Relaxed structures from a DFT study of one Mn atom on free-standing monolayer h-BN with a single B vacancy

They can include metastable forms and reference structures, such as a clean host or a free molecule. Learned potentials proposed many of the starting structures, and made any amorphous part.

A slab (B35MnN36, net moment 2 μB), relaxed in r2SCAN+rVV10:
72
Lattice="14.9964 0 0 -7.4982 12.9873 0 0 0 14" pbc="T T F"
N 2.501 5.78 6.138
B 1.247 6.498 6.136
B 3.75 6.492 6.139
N 1.243 7.94 6.102
N 3.743 7.93 6.136
B -0.008 8.662 6.136
B 2.494 8.658 6.134
B 5.004 4.328 6.242
N -0.004 5.781 6.2
N 5.001 5.77 6.183
B -1.255 6.498 6.2
B 6.251 6.489 6.24
N -1.258 7.942 6.163
B -2.507 8.662 6.228
N -0.009 10.105 6.163
N 2.49 10.099 6.197
B -1.258 10.827 6.228
B 1.242 10.824 6.199
B 7.497 0.002 6.268
N 7.504 1.443 6.298
B 6.253 2.166 6.303
B 8.759 2.161 6.344
N 3.754 3.612 6.304
N 6.254 3.607 6.272
N 8.755 3.603 6.327
B 2.51 4.347 6.265
B 7.505 4.325 6.281
B 10.006 4.321 6.344
N -2.502 5.774 6.258
N 7.501 5.767 6.271
N 10 5.766 6.297
B 8.749 6.488 6.301
B 11.245 6.493 6.268
N -3.754 7.936 6.266
N 6.246 7.93 6.301
B 4.988 8.639 6.261
N -2.509 10.106 6.267
N -1.253 12.269 6.267
N 1.246 12.266 6.258
B 5.002 0.006 6.362
N 5 1.448 6.364
N 10.009 1.439 6.427
B 3.751 2.173 6.438
N 1.267 3.649 6.402
N 11.256 3.599 6.428
B -2.499 4.335 6.377
B 0.002 4.347 6.36
N 8.744 7.932 6.361
B 7.491 8.652 6.435
B 9.994 8.651 6.36
N 4.971 10.065 6.398
B -3.755 10.825 6.406
B 3.734 10.811 6.357
B 2.494 12.983 6.376
B 11.268 2.152 6.538
N -1.251 3.629 6.475
N -5.001 10.091 6.469
N -3.742 12.272 6.471
N 3.729 12.255 6.472
B 2.53 0.015 6.715
N 2.508 1.467 6.673
N 7.481 10.081 6.67
B 6.183 10.756 6.75
B 8.75 10.788 6.713
N 12.515 1.432 6.775
B -1.235 2.218 6.811
B 1.274 2.254 6.754
B 4.959 12.947 6.808
N -6.134 12.199 6.995
N 0.047 1.68 7.17
N 6.066 12.106 7.166
Mn -7.479 12.975 7.898

A slab (B35MnN36, net moment 2 μB), relaxed in r2SCAN+rVV10:
72
Lattice="14.9964 0 0 -7.4982 12.9873 0 0 0 14" pbc="T T F"
B 1.248 6.5 6.142
B 3.749 6.491 6.15
N 1.244 7.942 6.108
N 3.743 7.93 6.142
B -0.006 8.664 6.137
B 2.495 8.659 6.142
N -2.503 5.776 6.232
N -0.003 5.784 6.197
N 2.5 5.779 6.153
N 4.999 5.767 6.192
B -1.255 6.5 6.185
B 6.249 6.485 6.232
B 11.245 6.492 6.236
N -3.753 7.935 6.233
N -1.257 7.944 6.15
B -2.506 8.663 6.209
N -0.007 10.107 6.173
N 2.493 10.102 6.207
B -1.257 10.827 6.237
B 1.244 10.826 6.214
B 7.497 0.002 6.292
N 7.501 1.443 6.321
B 6.248 2.164 6.331
N 3.749 3.61 6.339
N 6.25 3.604 6.292
N 8.752 3.602 6.326
B 2.506 4.346 6.289
B 4.999 4.325 6.264
B 7.502 4.322 6.283
B 10.004 4.32 6.329
N 7.499 5.764 6.257
N 9.999 5.764 6.268
B 8.748 6.485 6.273
N 6.246 7.926 6.28
N 8.745 7.928 6.323
B 4.989 8.638 6.253
B 9.995 8.647 6.325
N -2.508 10.107 6.261
N -1.254 12.269 6.29
N 1.247 12.267 6.278
B 4.999 0.005 6.388
N 4.995 1.446 6.4
N 10.009 1.44 6.434
B 8.757 2.161 6.355
N 11.254 3.601 6.415
N 1.263 3.65 6.427
B -2.501 4.338 6.36
B 0.001 4.351 6.367
B 7.493 8.645 6.398
N -4.998 10.084 6.442
N 4.976 10.067 6.384
B -3.754 10.824 6.399
B 3.739 10.814 6.356
B 2.496 12.985 6.389
B 3.743 2.17 6.478
B 11.267 2.156 6.535
N -1.254 3.638 6.472
N -3.747 12.27 6.486
N 3.736 12.259 6.474
N 7.486 10.074 6.624
B 2.521 0.009 6.735
N 2.497 1.464 6.717
B 6.197 10.755 6.701
B 8.756 10.778 6.686
N 12.516 1.441 6.773
B -1.236 2.235 6.833
B 1.261 2.258 6.801
B 4.969 12.961 6.782
N -6.141 12.179 6.993
N 6.094 12.116 7.092
N 0.03 1.704 7.235
Mn 7.505 12.954 7.892
